Relaxed structures from a DFT study of Cl substituting for Si at the Σ5 (310)[001] symmetric tilt grain boundary in fluorite CoSi2

They can include metastable forms and reference structures, such as a clean host or a free molecule. Learned potentials proposed many of the starting structures, and made any amorphous part.

A slab (58 Co and 116 Si atoms, net moment 0.2 μB), relaxed in r2SCAN with the first 30 atoms held:
174
Lattice="10.6311 0 0 0 8.4046 0 0 0 37.41" pbc="T T F"
Co 8.067 4.074 16.045
Si 1.344 8.139 16.164
Si 9.346 8.125 16.172
Si 1.404 2.187 16.713
Si 9.239 2.201 16.705
Co 5.44 6.574 16.734
Si 6.723 2.365 16.77
Si 3.931 2.54 16.78
Co 0.066 6.302 16.896
Co 10.599 3.744 17.556
Si 6.369 4.648 17.812
Co 4.032 4.795 17.834
Si 8.862 5.316 17.937
Co 2.718 0.79 18.036
Si 1.79 5.16 17.973
Si 3.649 7.077 18.015
Si 7.239 7.159 17.986
Co 8.003 0.861 18.071
Si 0.05 6.97 18.975
Si 9.291 2.719 19.149
Si 6.713 2.516 19.182
Si 1.285 2.681 19.154
Si 3.923 2.696 19.159
Co 5.461 6.512 19.225
Co 7.825 4.416 19.842
Si 6.624 0.042 19.986
Si 4.031 0.055 19.976
Si 9.226 0.244 19.969
Si 1.411 0.268 19.961
Co 2.617 4.339 19.97
Si 10.623 1.451 6.503
Co 5.287 1.533 6.808
Si 9.37 5.75 6.824
Si 1.227 5.724 6.863
Si 3.936 5.68 6.882
Co 2.613 4.083 7.545
Co 7.977 4.1 7.561
Si 1.392 8.197 7.587
Si 9.219 8.179 7.566
Si 3.965 8.306 7.597
Si 6.633 8.349 7.655
Co 5.323 6.604 8.299
Si 1.301 2.383 8.418
Si 3.968 2.435 8.4
Si 6.642 2.421 8.401
Si 9.284 2.43 8.398
Co -0.001 6.637 8.54
Si 3.979 4.898 9.248
Si 6.645 4.932 9.205
Si 9.268 4.924 9.246
Co 2.662 0.712 9.265
Co 7.988 0.727 9.275
Si 1.341 4.91 9.271
Co 5.308 3.253 10.104
Co 10.616 3.251 10.077
Si 4.024 7.426 10.056
Si 6.633 7.428 10.065
Si 1.349 7.46 10.143
Si 9.289 7.467 10.154
Si 1.318 1.562 10.93
Si 3.994 1.557 10.922
Si 6.642 1.575 10.929
Si 9.314 1.562 10.945
Co 2.695 5.77 10.935
Co 7.941 5.765 10.937
Si 1.345 4.071 11.759
Si 3.99 4.078 11.796
Si 6.628 4.087 11.776
Si 9.277 4.071 11.752
Co 0.015 8.284 11.821
Co 5.321 8.269 11.762
Co 2.665 2.381 12.606
Co 7.961 2.402 12.621
Si 1.354 6.593 12.634
Si 9.294 6.599 12.62
Si 3.992 6.599 12.668
Si 6.652 6.604 12.656
Si 9.287 0.722 13.433
Co 10.615 4.896 13.412
Si 1.37 0.692 13.461
Si 4.014 0.725 13.472
Si 6.625 0.729 13.463
Co 5.31 4.905 13.507
Si 1.278 3.175 14.248
Si 9.323 3.198 14.279
Si 3.928 3.255 14.291
Si 6.683 3.259 14.304
Co 8.012 7.484 14.347
Co 2.679 7.458 14.373
Si 6.72 5.722 15.085
Si 9.321 5.747 15.105
Si 1.323 5.762 15.054
Co 10.624 1.396 15.156
Co 5.31 1.634 15.223
Si 3.959 5.67 15.241
Si 6.65 8.329 15.946
Co 2.46 4.046 15.96
Si 4.025 8.331 15.982
Co 5.303 1.789 20.726
Co 10.596 1.864 20.807
Si 1.345 6.004 20.83
Si 9.248 6.011 20.797
Si 3.964 5.981 20.883
Si 6.67 6.017 21.016
Si 9.229 3.543 21.622
Co 2.644 7.731 21.64
Si 1.319 3.53 21.665
Si 3.975 3.489 21.674
Si 6.605 3.496 21.661
Co 7.992 7.738 21.681
Si 1.303 1.004 22.499
Si 3.981 1.001 22.501
Si 6.617 0.993 22.507
Si 9.294 1.021 22.511
Co 10.584 5.203 22.464
Co 5.295 5.161 22.571
Co 2.64 2.674 23.337
Co 7.944 2.685 23.324
Si 1.3 6.88 23.323
Si 3.968 6.879 23.342
Si 6.635 6.882 23.384
Si 9.28 6.878 23.372
Co 5.299 0.159 24.192
Co 10.606 0.159 24.17
Si 3.965 4.329 24.226
Si 6.628 4.338 24.232
Si 1.293 4.365 24.172
Si 9.282 4.359 24.176
Si 3.967 1.838 25.031
Si 6.635 1.831 25.04
Si 9.273 1.845 25.023
Si 1.286 1.856 25.002
Co 2.63 6.044 25.009
Co 7.957 6.025 25.057
Si 1.315 7.727 25.825
Co 5.322 3.497 25.937
Co 10.595 3.535 25.888
Si 3.959 7.73 25.871
Si 6.63 7.726 25.884
Si 9.263 7.748 25.852
Co 2.587 1.006 26.691
Co 7.959 1.012 26.745
Si 3.973 5.22 26.664
Si 9.284 5.219 26.739
Si 1.284 5.252 26.698
Si 6.682 5.16 26.75
Si 3.95 2.624 27.546
Co 10.616 6.99 27.524
Si 1.274 2.683 27.572
Si 9.28 2.685 27.553
Co 5.309 6.851 27.551
Si 6.608 2.679 27.665
Co 2.651 4.36 28.27
Si 3.921 0.141 28.356
Si 6.631 0.127 28.386
Si 1.282 0.214 28.407
Si 9.258 0.249 28.524
Co 8.053 4.359 28.515
Si 9.335 6.198 29.11
Si 1.268 6.007 29.246
Si 3.94 5.995 29.209
Si 6.53 5.961 29.192
Co 5.219 1.742 29.271
Co 10.594 1.993 29.407
Si 4.021 3.548 29.928
Co 2.633 7.684 29.984
Si 1.599 3.467 30.096
Co 7.849 7.593 30.105
Si 8.671 2.898 30.231
Co 6.426 3.587 30.237
Co 10.246 4.522 30.309
Si 1.508 1.018 30.723
Si 6.902 1.198 30.657
Si 8.037 5.277 30.958

A slab (1 Cl, 58 Co and 115 Si atoms, net moment 1 μB), relaxed in r2SCAN with the first 30 atoms held:
174
Lattice="10.6311 0 0 0 8.4046 0 0 0 37.41" pbc="T T F"
Co 8.067 4.074 16.045
Si 1.344 8.139 16.164
Si 9.346 8.125 16.172
Si 1.404 2.187 16.713
Si 9.239 2.201 16.705
Co 5.44 6.574 16.734
Si 6.723 2.365 16.77
Si 3.931 2.54 16.78
Co 0.066 6.302 16.896
Co 10.599 3.744 17.556
Si 6.369 4.648 17.812
Co 4.032 4.795 17.834
Si 8.862 5.316 17.937
Co 2.718 0.79 18.036
Si 1.79 5.16 17.973
Si 3.649 7.077 18.015
Si 7.239 7.159 17.986
Co 8.003 0.861 18.071
Si 0.05 6.97 18.975
Si 9.291 2.719 19.149
Si 6.713 2.516 19.182
Si 1.285 2.681 19.154
Si 3.923 2.696 19.159
Co 5.461 6.512 19.225
Co 7.825 4.416 19.842
Si 6.624 0.042 19.986
Si 4.031 0.055 19.976
Si 9.226 0.244 19.969
Si 1.411 0.268 19.961
Co 2.617 4.339 19.97
Si 10.623 1.451 6.503
Co 5.287 1.533 6.808
Si 9.371 5.75 6.824
Si 1.227 5.724 6.862
Si 3.936 5.681 6.882
Co 2.613 4.084 7.545
Co 7.977 4.1 7.561
Si 1.392 8.198 7.587
Si 9.22 8.18 7.566
Si 3.965 8.306 7.597
Si 6.633 8.349 7.655
Co 5.323 6.604 8.299
Si 1.301 2.383 8.418
Si 3.968 2.435 8.4
Si 6.642 2.422 8.401
Si 9.284 2.43 8.398
Co -0.001 6.637 8.54
Si 3.978 4.899 9.248
Si 6.645 4.932 9.205
Si 9.268 4.925 9.246
Co 2.662 0.712 9.265
Co 7.988 0.728 9.275
Si 1.341 4.91 9.271
Co 5.308 3.254 10.104
Co 10.616 3.251 10.077
Si 4.024 7.426 10.056
Si 6.633 7.428 10.064
Si 1.348 7.46 10.143
Si 9.289 7.468 10.154
Si 1.318 1.562 10.93
Si 3.993 1.557 10.922
Si 6.642 1.575 10.928
Si 9.314 1.562 10.945
Co 2.695 5.77 10.935
Co 7.941 5.766 10.936
Si 1.345 4.071 11.759
Si 3.99 4.078 11.795
Si 6.628 4.087 11.775
Si 9.278 4.071 11.752
Co 0.015 8.284 11.821
Co 5.321 8.27 11.762
Co 2.665 2.381 12.606
Co 7.961 2.402 12.62
Si 1.354 6.593 12.634
Si 9.294 6.6 12.62
Si 3.992 6.599 12.668
Si 6.652 6.605 12.656
Si 9.287 0.722 13.433
Co 10.615 4.897 13.413
Si 1.37 0.693 13.461
Si 4.014 0.726 13.472
Si 6.625 0.729 13.463
Co 5.31 4.906 13.507
Si 1.278 3.176 14.248
Si 9.322 3.198 14.279
Si 3.928 3.255 14.292
Si 6.683 3.259 14.304
Co 8.011 7.485 14.347
Co 2.679 7.458 14.373
Si 6.72 5.722 15.085
Si 9.32 5.747 15.105
Si 1.323 5.762 15.054
Co 10.623 1.397 15.156
Co 5.31 1.635 15.222
Si 3.959 5.67 15.24
Si 6.65 8.329 15.946
Co 2.46 4.047 15.96
Si 4.025 8.332 15.983
Co 5.304 1.788 20.727
Co 10.595 1.864 20.811
Si 1.341 6.002 20.836
Si 9.255 6.01 20.8
Si 3.958 5.984 20.878
Si 6.676 6.02 21.009
Si 9.232 3.547 21.617
Co 2.641 7.729 21.643
Si 1.319 3.529 21.66
Si 3.973 3.486 21.667
Si 6.606 3.496 21.661
Co 7.995 7.738 21.679
Si 1.298 0.994 22.501
Si 3.975 1.003 22.498
Si 6.624 0.998 22.504
Si 9.308 1.008 22.522
Co 10.591 5.2 22.48
Co 5.29 5.16 22.558
Co 2.63 2.676 23.332
Co 7.959 2.69 23.321
Si 1.319 6.874 23.345
Si 3.962 6.874 23.344
Si 6.619 6.891 23.362
Si 9.291 6.888 23.365
Co 10.624 0.15 24.21
Co 5.293 0.158 24.179
Si 3.956 4.335 24.207
Si 6.627 4.341 24.217
Si 1.297 4.361 24.18
Si 9.288 4.359 24.184
Si 3.978 1.844 25.017
Si 6.619 1.845 25.02
Si 9.286 1.849 25.009
Si 1.305 1.85 25.005
Co 2.652 6.031 25.046
Co 7.932 6.046 25.019
Co 5.293 3.535 25.904
Co 10.623 3.541 25.944
Si 1.319 7.72 25.877
Si 3.983 7.717 25.875
Si 6.595 7.708 25.886
Si 9.279 7.719 25.877
Si 9.239 5.234 26.637
Co 2.646 1 26.677
Co 7.942 0.981 26.679
Si 1.371 5.22 26.695
Si 6.629 5.212 26.742
Si 3.942 5.186 26.761
Si 1.331 2.605 27.535
Si 9.249 2.607 27.514
Si 3.974 2.68 27.535
Si 6.645 2.707 27.574
Co 10.615 6.842 27.582
Co 5.265 6.862 27.629
Si 6.632 0.148 28.391
Si 1.3 0.169 28.35
Si 3.963 0.212 28.393
Si 9.265 0.174 28.38
Co 8.064 4.397 28.379
Co 2.557 4.302 28.529
Co 10.614 4.429 28.464
Si 6.669 6.02 29.241
Si 3.864 6.133 29.225
Si 9.241 6.115 29.226
Co 5.311 1.849 29.259
Co 10.596 1.888 29.256
Si 1.352 6.116 29.271
Si 8.904 3.12 30.014
Si 4.184 3.632 29.961
Co 2.59 7.811 30.024
Si 1.837 2.738 30.081
Co 7.977 7.803 30.079
Co 6.64 3.629 30.216
Si 7 1.321 30.61
Si 3.755 1.15 30.758
Cl 9.342 6.568 31.444

A slab (58 Co and 116 Si atoms, net moment 2 μB), relaxed in r2SCAN with the first 30 atoms held:
174
Lattice="10.6311 0 0 0 8.4046 0 0 0 37.41" pbc="T T F"
Co 8.067 4.074 16.045
Si 1.344 8.139 16.164
Si 9.346 8.125 16.172
Si 1.404 2.187 16.713
Si 9.239 2.201 16.705
Co 5.44 6.574 16.734
Si 6.723 2.365 16.77
Si 3.931 2.54 16.78
Co 0.066 6.302 16.896
Co 10.599 3.744 17.556
Si 6.369 4.648 17.812
Co 4.032 4.795 17.834
Si 8.862 5.316 17.937
Co 2.718 0.79 18.036
Si 1.79 5.16 17.973
Si 3.649 7.077 18.015
Si 7.239 7.159 17.986
Co 8.003 0.861 18.071
Si 0.05 6.97 18.975
Si 9.291 2.719 19.149
Si 6.713 2.516 19.182
Si 1.285 2.681 19.154
Si 3.923 2.696 19.159
Co 5.461 6.512 19.225
Co 7.825 4.416 19.842
Si 6.624 0.042 19.986
Si 4.031 0.055 19.976
Si 9.226 0.244 19.969
Si 1.411 0.268 19.961
Co 2.617 4.339 19.97
Si 10.623 1.451 6.503
Co 5.287 1.533 6.808
Si 9.371 5.75 6.824
Si 1.227 5.725 6.862
Si 3.936 5.681 6.882
Co 2.613 4.084 7.545
Co 7.977 4.1 7.561
Si 1.392 8.198 7.587
Si 9.22 8.18 7.566
Si 3.965 8.306 7.596
Si 6.633 8.349 7.654
Co 5.323 6.604 8.299
Si 1.3 2.383 8.418
Si 3.968 2.436 8.399
Si 6.642 2.422 8.401
Si 9.284 2.43 8.397
Co -0.001 6.637 8.54
Si 3.979 4.899 9.248
Si 6.645 4.932 9.205
Si 9.268 4.925 9.246
Co 2.662 0.712 9.265
Co 7.988 0.728 9.275
Si 1.341 4.91 9.27
Co 5.308 3.254 10.104
Co 10.616 3.251 10.077
Si 4.024 7.426 10.056
Si 6.633 7.428 10.064
Si 1.349 7.46 10.143
Si 9.289 7.468 10.154
Si 1.318 1.562 10.93
Si 3.993 1.557 10.922
Si 6.642 1.575 10.928
Si 9.314 1.562 10.945
Co 2.695 5.77 10.935
Co 7.941 5.765 10.936
Si 1.345 4.071 11.759
Si 3.99 4.078 11.795
Si 6.628 4.087 11.775
Si 9.278 4.071 11.752
Co 0.015 8.284 11.82
Co 5.321 8.27 11.762
Co 2.665 2.381 12.606
Co 7.961 2.402 12.62
Si 1.354 6.593 12.634
Si 9.294 6.6 12.62
Si 3.992 6.599 12.668
Si 6.652 6.605 12.656
Si 9.287 0.722 13.433
Co 10.615 4.897 13.413
Si 1.37 0.693 13.461
Si 4.014 0.726 13.472
Si 6.625 0.729 13.463
Co 5.31 4.906 13.506
Si 1.278 3.176 14.248
Si 9.323 3.198 14.279
Si 3.928 3.255 14.291
Si 6.683 3.259 14.304
Co 8.012 7.484 14.347
Co 2.679 7.458 14.372
Si 6.72 5.722 15.085
Si 9.32 5.747 15.105
Si 1.323 5.763 15.054
Co 10.624 1.397 15.155
Co 5.31 1.635 15.222
Si 3.96 5.671 15.24
Si 6.65 8.329 15.945
Co 2.46 4.047 15.96
Si 4.025 8.332 15.982
Co 5.304 1.787 20.73
Co 10.595 1.867 20.809
Si 1.337 5.998 20.84
Si 9.257 6.006 20.806
Si 3.961 5.98 20.878
Si 6.673 6.017 21.01
Si 9.232 3.547 21.622
Co 2.643 7.727 21.638
Si 1.319 3.53 21.664
Si 3.971 3.484 21.669
Si 6.608 3.493 21.659
Co 7.993 7.735 21.677
Si 1.304 0.997 22.491
Si 3.978 1.001 22.502
Si 6.623 0.996 22.511
Si 9.298 1.012 22.51
Co 10.588 5.197 22.501
Co 5.292 5.153 22.558
Co 2.634 2.673 23.337
Co 7.955 2.69 23.325
Si 1.327 6.87 23.336
Si 3.978 6.883 23.328
Si 6.613 6.894 23.36
Si 9.271 6.877 23.365
Co 5.294 0.16 24.195
Co 10.618 0.158 24.184
Si 3.971 4.322 24.216
Si 6.615 4.332 24.227
Si 1.307 4.361 24.195
Si 9.278 4.358 24.206
Si 1.306 1.85 25.004
Si 3.988 1.858 25.028
Si 6.609 1.858 25.029
Si 9.278 1.851 25.012
Co 2.703 6.036 25.028
Co 7.884 6.04 25.036
Si 1.368 7.722 25.788
Si 9.229 7.722 25.793
Co 5.298 3.547 25.941
Si 4.006 7.719 25.914
Si 6.57 7.71 25.933
Co 10.624 3.525 25.985
Si 9.206 5.205 26.638
Co 2.661 1.017 26.684
Co 7.916 0.996 26.688
Si 1.395 5.203 26.651
Si 3.972 5.23 26.797
Si 6.612 5.234 26.814
Co 10.62 6.811 27.397
Si 9.252 2.601 27.545
Si 1.346 2.616 27.565
Si 3.97 2.707 27.576
Si 6.625 2.708 27.634
Co 5.271 6.904 27.768
Si 1.259 0.138 28.175
Si 9.312 0.13 28.19
Co 8.074 4.387 28.41
Si 3.904 0.23 28.455
Si 6.671 0.18 28.476
Co 2.567 4.394 28.505
Co 0.004 4.28 28.766
Si 1.246 6.14 29.22
Si 9.302 6.142 29.177
Si 3.733 6.241 29.29
Co 10.6 1.661 29.384
Co 5.251 1.841 29.358
Si 6.784 6.065 29.354
Si 8.929 3.09 30.046
Si 4.164 3.682 29.98
Si 1.653 3.007 30.074
Co 2.184 7.96 30.076
Co 8.356 7.954 30.078
Co 6.65 3.624 30.277
Si 3.548 1.222 30.733
Si 7.019 1.293 30.676
Si 10.567 8.073 30.662

A slab (1 Cl, 58 Co and 115 Si atoms, net moment 1.2 μB), relaxed in r2SCAN with the first 30 atoms held:
174
Lattice="10.6311 0 0 0 8.4046 0 0 0 37.41" pbc="T T F"
Co 8.067 4.074 16.045
Si 1.344 8.139 16.164
Si 9.346 8.125 16.172
Si 1.404 2.187 16.713
Si 9.239 2.201 16.705
Co 5.44 6.574 16.734
Si 6.723 2.365 16.77
Si 3.931 2.54 16.78
Co 0.066 6.302 16.896
Co 10.599 3.744 17.556
Si 6.369 4.648 17.812
Co 4.032 4.795 17.834
Si 8.862 5.316 17.937
Co 2.718 0.79 18.036
Si 1.79 5.16 17.973
Si 3.649 7.077 18.015
Si 7.239 7.159 17.986
Co 8.003 0.861 18.071
Si 0.05 6.97 18.975
Si 9.291 2.719 19.149
Si 6.713 2.516 19.182
Si 1.285 2.681 19.154
Si 3.923 2.696 19.159
Co 5.461 6.512 19.225
Co 7.825 4.416 19.842
Si 6.624 0.042 19.986
Si 4.031 0.055 19.976
Si 9.226 0.244 19.969
Si 1.411 0.268 19.961
Co 2.617 4.339 19.97
Cl 1.335 0.516 5.486
Co 5.384 1.526 6.847
Si 1.25 5.577 6.823
Si 9.305 5.615 6.828
Si 3.753 5.887 6.934
Si 1.617 8.014 7.371
Co 7.964 4.037 7.617
Co 2.646 4.059 7.59
Si 4.101 8.278 7.603
Si 6.737 8.302 7.656
Si 9.173 8.351 7.669
Co 5.373 6.558 8.337
Co 10.611 6.726 8.3
Si 4.024 2.434 8.395
Si 9.279 2.351 8.379
Si 1.346 2.435 8.477
Si 6.663 2.363 8.488
Co 2.609 0.672 9.123
Si 1.321 4.944 9.257
Si 3.994 4.89 9.257
Si 6.658 4.896 9.263
Si 9.286 4.941 9.251
Co 7.951 0.702 9.457
Si 4.017 7.424 10.042
Co 5.29 3.24 10.143
Co 10.625 3.259 10.067
Si 1.323 7.43 10.087
Si 6.62 7.391 10.093
Si 9.328 7.421 10.102
Si 1.34 1.543 10.889
Si 3.951 1.523 10.874
Co 2.671 5.78 10.92
Si 6.6 1.592 11.008
Si 9.337 1.591 10.977
Co 7.975 5.759 10.951
Si 1.343 4.07 11.756
Si 3.972 4.087 11.801
Si 6.635 4.091 11.794
Si 9.285 4.057 11.765
Co 0.033 8.269 11.766
Co 5.292 8.261 11.763
Co 2.657 2.363 12.583
Si 1.351 6.588 12.632
Si 9.308 6.605 12.627
Co 7.968 2.402 12.651
Si 3.978 6.584 12.665
Si 6.651 6.599 12.653
Si 1.353 0.681 13.449
Si 9.315 0.707 13.427
Co 10.621 4.889 13.414
Si 4.002 0.725 13.48
Si 6.618 0.721 13.471
Co 5.304 4.903 13.512
Si 1.285 3.164 14.242
Si 3.918 3.246 14.283
Si 9.33 3.195 14.294
Si 6.679 3.26 14.316
Co 8.014 7.483 14.345
Co 2.672 7.455 14.371
Si 6.722 5.725 15.085
Si 9.323 5.743 15.105
Si 1.323 5.758 15.055
Co 10.628 1.392 15.158
Co 5.307 1.632 15.224
Si 3.953 5.67 15.241
Si 6.651 8.328 15.946
Co 2.46 4.043 15.957
Si 4.021 8.328 15.98
Co 5.304 1.787 20.725
Co 10.595 1.866 20.807
Si 1.344 6.005 20.831
Si 9.251 6.011 20.797
Si 3.96 5.981 20.881
Si 6.673 6.018 21.014
Si 9.229 3.546 21.624
Co 2.646 7.728 21.644
Si 1.321 3.53 21.663
Si 3.979 3.489 21.664
Si 6.601 3.497 21.658
Co 7.99 7.737 21.681
Si 1.31 1.005 22.491
Si 3.985 0.998 22.504
Si 6.614 0.993 22.511
Si 9.291 1.024 22.508
Co 10.588 5.203 22.468
Co 5.291 5.163 22.565
Co 2.651 2.677 23.327
Co 7.938 2.69 23.323
Si 1.319 6.87 23.339
Si 3.962 6.874 23.354
Si 6.624 6.886 23.379
Si 9.28 6.878 23.367
Co 5.294 0.155 24.202
Co 10.617 0.16 24.159
Si 3.96 4.335 24.22
Si 6.622 4.341 24.232
Si 1.303 4.363 24.171
Si 9.282 4.357 24.179
Si 1.31 1.843 24.989
Si 9.273 1.843 25.01
Si 3.982 1.857 25.026
Si 6.615 1.854 25.036
Co 7.934 6.032 25.048
Co 2.648 6.025 25.054
Si 1.358 7.763 25.808
Si 9.239 7.757 25.817
Co 5.295 3.548 25.937
Co 10.623 3.508 25.879
Si 3.974 7.72 25.892
Si 6.587 7.699 25.916
Co 2.644 1.032 26.689
Co 7.926 0.999 26.708
Si 1.308 5.205 26.722
Si 9.295 5.205 26.677
Si 3.903 5.183 26.776
Si 6.671 5.194 26.771
Co 10.626 6.972 27.404
Si 9.303 2.639 27.534
Si 1.286 2.661 27.562
Si 3.955 2.695 27.563
Si 6.65 2.716 27.612
Co 5.243 6.834 27.667
Si 1.266 0.211 28.345
Si 6.637 0.119 28.397
Si 3.932 0.202 28.386
Si 9.239 0.173 28.42
Co 8.121 4.363 28.449
Co 2.524 4.35 28.565
Si 9.394 6.152 29.03
Si 1.229 6.143 29.167
Co 5.304 1.801 29.27
Co 10.579 1.847 29.299
Si 6.543 5.894 29.252
Si 3.79 6.162 29.254
Si 4.199 3.628 29.943
Co 10.581 4.328 30.049
Si 8.759 2.902 30.14
Co 7.923 7.54 30.076
Co 2.516 7.828 30.05
Si 1.772 2.873 30.152
Co 6.561 3.639 30.224
Si 6.991 1.158 30.643
Si 3.636 1.242 30.692
Si 8.253 5.233 30.916

A slab (1 Cl, 58 Co and 115 Si atoms, net moment 1 μB), relaxed in r2SCAN with the first 30 atoms held:
174
Lattice="10.6311 0 0 0 8.4046 0 0 0 37.41" pbc="T T F"
Co 8.067 4.074 16.045
Si 1.344 8.139 16.164
Si 9.346 8.125 16.172
Si 1.404 2.187 16.713
Si 9.239 2.201 16.705
Co 5.44 6.574 16.734
Si 6.723 2.365 16.77
Si 3.931 2.54 16.78
Co 0.066 6.302 16.896
Co 10.599 3.744 17.556
Si 6.369 4.648 17.812
Co 4.032 4.795 17.834
Si 8.862 5.316 17.937
Co 2.718 0.79 18.036
Si 1.79 5.16 17.973
Si 3.649 7.077 18.015
Si 7.239 7.159 17.986
Co 8.003 0.861 18.071
Si 0.05 6.97 18.975
Si 9.291 2.719 19.149
Si 6.713 2.516 19.182
Si 1.285 2.681 19.154
Si 3.923 2.696 19.159
Co 5.461 6.512 19.225
Co 7.825 4.416 19.842
Si 6.624 0.042 19.986
Si 4.031 0.055 19.976
Si 9.226 0.244 19.969
Si 1.411 0.268 19.961
Co 2.617 4.339 19.97
Cl 6.842 3.033 5.718
Si 0.065 1.513 6.5
Co 5.454 1.62 6.82
Si 1.404 5.772 6.888
Si 3.943 5.779 6.911
Si 1.431 8.24 7.547
Co 7.873 3.917 7.561
Co 2.688 4.092 7.57
Si 9.248 8.273 7.63
Si 4.069 8.362 7.618
Si 6.681 8.327 7.659
Co 5.374 6.617 8.344
Co 10.604 6.601 8.326
Si 1.345 2.419 8.432
Si 4.009 2.414 8.401
Si 9.314 2.402 8.437
Si 6.646 2.372 8.583
Si 9.245 4.919 9.147
Si 1.332 4.913 9.247
Si 6.672 4.928 9.22
Co 2.668 0.706 9.252
Co 8.002 0.745 9.326
Si 4.005 4.918 9.264
Si 1.303 7.426 10.033
Co 0.005 3.259 10.082
Co 5.306 3.263 10.13
Si 4.034 7.43 10.06
Si 6.657 7.441 10.103
Si 9.312 7.409 10.081
Si 1.331 1.556 10.916
Si 3.992 1.557 10.927
Co 2.67 5.792 10.918
Co 7.97 5.758 10.941
Si 6.635 1.562 10.991
Si 9.334 1.577 10.965
Si 9.286 4.068 11.737
Si 1.35 4.08 11.758
Si 3.974 4.096 11.8
Si 6.642 4.092 11.789
Co 0.022 8.26 11.752
Co 5.31 8.265 11.786
Co 2.66 2.381 12.604
Co 7.972 2.399 12.641
Si 1.346 6.593 12.625
Si 6.66 6.598 12.649
Si 9.306 6.601 12.617
Si 3.982 6.594 12.662
Si 1.35 0.684 13.434
Si 9.318 0.705 13.415
Co 10.617 4.892 13.412
Si 4.002 0.727 13.481
Si 6.627 0.727 13.479
Co 5.308 4.906 13.508
Si 1.277 3.171 14.247
Si 9.329 3.196 14.286
Si 3.926 3.256 14.292
Si 6.682 3.262 14.311
Co 8.019 7.488 14.34
Co 2.666 7.457 14.368
Si 6.722 5.729 15.082
Si 9.322 5.745 15.102
Si 1.321 5.76 15.052
Co 10.627 1.392 15.154
Co 5.309 1.633 15.224
Si 3.956 5.675 15.239
Si 6.652 8.325 15.944
Co 2.46 4.047 15.959
Si 4.021 8.327 15.977
Co 5.304 1.787 20.726
Co 10.595 1.866 20.807
Si 1.343 6.004 20.832
Si 9.252 6.011 20.798
Si 3.961 5.981 20.88
Si 6.672 6.018 21.014
Si 9.229 3.545 21.624
Co 2.646 7.728 21.644
Si 1.321 3.53 21.663
Si 3.979 3.489 21.664
Si 6.601 3.497 21.659
Co 7.99 7.737 21.681
Si 1.31 1.005 22.491
Si 3.985 0.997 22.504
Si 6.614 0.993 22.511
Si 9.291 1.024 22.507
Co 10.588 5.203 22.468
Co 5.29 5.163 22.566
Co 2.651 2.676 23.327
Co 7.938 2.689 23.322
Si 1.319 6.869 23.339
Si 3.961 6.873 23.354
Si 6.624 6.886 23.379
Si 9.28 6.877 23.367
Co 5.294 0.154 24.202
Co 10.617 0.159 24.159
Si 3.959 4.335 24.22
Si 6.621 4.341 24.232
Si 1.303 4.363 24.171
Si 9.282 4.356 24.179
Si 1.31 1.843 24.989
Si 9.273 1.842 25.01
Si 3.982 1.856 25.026
Si 6.615 1.854 25.036
Co 7.934 6.031 25.048
Co 2.648 6.024 25.055
Si 1.357 7.762 25.808
Si 9.239 7.757 25.817
Co 5.295 3.547 25.937
Co 10.622 3.508 25.879
Si 3.974 7.719 25.892
Si 6.587 7.698 25.916
Co 2.644 1.032 26.689
Co 7.926 0.999 26.708
Si 1.308 5.204 26.722
Si 9.295 5.204 26.677
Si 3.903 5.182 26.777
Si 6.67 5.193 26.771
Co 10.626 6.971 27.404
Si 9.303 2.638 27.535
Si 1.286 2.66 27.563
Si 3.955 2.694 27.564
Si 6.65 2.715 27.611
Co 5.243 6.833 27.667
Si 1.266 0.21 28.345
Si 6.637 0.118 28.397
Si 3.932 0.202 28.386
Si 9.239 0.172 28.419
Co 8.12 4.362 28.448
Co 2.523 4.349 28.565
Si 9.394 6.151 29.03
Si 1.229 6.142 29.167
Co 5.305 1.801 29.27
Co 10.579 1.845 29.3
Si 6.544 5.894 29.252
Si 3.79 6.162 29.255
Si 4.199 3.628 29.944
Co 10.582 4.326 30.049
Co 2.516 7.828 30.049
Si 8.759 2.902 30.141
Co 7.923 7.539 30.076
Si 1.772 2.87 30.151
Co 6.561 3.64 30.224
Si 6.992 1.157 30.643
Si 3.637 1.241 30.692
Si 8.255 5.232 30.915
